Relaxed structures: Fm-3m Ag(111) on P63/mmc Na3As(10-10)

6 cells of Ag(111) on 1 of Na3As(10-10), with [1-21] along [1-210]; the film is strained by +3.1% and +0.2% in the plane and −1.1% along its normal. The learned potential PET-MAD placed the film on the substrate, for up to three pairs of terminations. DFT then relaxed up to 6 Å on each side of the interface, with the rest of the substrate held and the rest of the film rigid, and the same atoms of each slab alone.

The interface (Ag30As12Na36), relaxed in r2SCAN+rVV10:
78
Lattice="5.0107 0 0 0 8.9286 0 0 0 50.4" pbc="T T F"
Na 5.006 6.698 6.885
Na 2.504 0.658 8.285
Na 2.503 3.798 8.286
As 2.502 6.692 8.364
As 0 2.228 9.569
Na 5.003 5.186 9.753
Na 5.01 8.2 9.757
Na 2.506 2.224 11.116
Na 2.503 6.686 11.217
Na 0 0.722 12.61
Na 0 3.742 12.61
As 0 6.697 12.61
As 2.505 2.232 14.056
Na 2.505 5.186 14.056
Na 2.505 8.206 14.056
Na 0 2.232 15.503
Na 0 6.697 15.503
Na 2.505 0.722 16.949
Na 2.505 3.742 16.949
As 2.505 6.697 16.949
As 0 2.232 18.396
Na 0 5.186 18.396
Na 0 8.206 18.396
Na 2.505 2.232 19.842
Na 2.505 6.697 19.842
Na 0 0.722 21.288
Na 0 3.742 21.288
As 0 6.697 21.288
As 2.505 2.232 22.735
Na 2.505 5.186 22.735
Na 2.505 8.206 22.735
Na 0 2.232 24.181
Na 0 6.697 24.181
Na 2.505 0.722 25.628
Na 2.505 3.742 25.628
As 2.505 6.697 25.628
As 0 2.232 27.074
Na 0 5.186 27.074
Na 0 8.206 27.074
Na 2.51 6.645 28.583
Na 2.521 1.752 28.677
Na 0.033 3.568 29.519
As 0.007 6.511 30.128
Na 0.031 0.591 31.283
Na 2.511 5.216 31.45
Na 2.544 8.019 31.635
As 2.531 2.223 31.68
Na 5.008 3.855 32.147
Ag 1.818 0.702 34.124
Ag 1.915 3.701 34.243
Ag 4.314 2.115 34.273
Ag 1.855 6.66 34.286
Ag 4.354 8.136 34.258
Ag 4.349 5.262 34.408
Ag 1.086 2.19 36.537
Ag 3.571 0.706 36.589
Ag 3.608 3.663 36.606
Ag 1.119 5.148 36.601
Ag 3.583 6.701 36.648
Ag 1.088 8.193 36.561
Ag 0.291 0.715 38.913
Ag 2.796 2.203 38.913
Ag 0.291 3.691 38.913
Ag 2.796 5.179 38.913
Ag 0.291 6.667 38.913
Ag 2.796 8.155 38.913
Ag 1.994 0.715 41.221
Ag 4.5 2.203 41.221
Ag 1.994 3.692 41.221
Ag 4.5 5.18 41.221
Ag 1.994 6.668 41.221
Ag 4.5 8.156 41.221
Ag 3.692 0.716 43.544
Ag 1.186 2.204 43.544
Ag 3.692 3.692 43.544
Ag 1.186 5.18 43.544
Ag 3.692 6.668 43.544
Ag 1.186 8.156 43.544

The strained slab of Fm-3m Ag(111) alone (Ag30), relaxed in r2SCAN+rVV10:
30
Lattice="5.0107 0 0 0 8.9286 0 0 0 22.4" pbc="T T F"
Ag 1.868 0.716 6.553
Ag 4.373 2.203 6.552
Ag 1.868 3.693 6.552
Ag 4.374 5.18 6.552
Ag 1.867 6.668 6.552
Ag 4.373 8.158 6.551
Ag 3.583 0.716 8.873
Ag 1.078 2.204 8.873
Ag 3.583 3.692 8.872
Ag 1.078 5.18 8.873
Ag 3.584 6.669 8.871
Ag 1.079 8.156 8.873
Ag 0.289 0.716 11.205
Ag 2.794 2.204 11.205
Ag 0.289 3.692 11.205
Ag 2.794 5.18 11.205
Ag 0.289 6.668 11.205
Ag 2.794 8.156 11.205
Ag 1.992 0.717 13.513
Ag 4.498 2.205 13.513
Ag 1.992 3.693 13.513
Ag 4.498 5.181 13.513
Ag 1.992 6.669 13.513
Ag 4.498 8.157 13.513
Ag 3.69 0.717 15.836
Ag 1.184 2.205 15.836
Ag 3.69 3.693 15.836
Ag 1.184 5.181 15.836
Ag 3.69 6.67 15.836
Ag 1.184 8.158 15.836
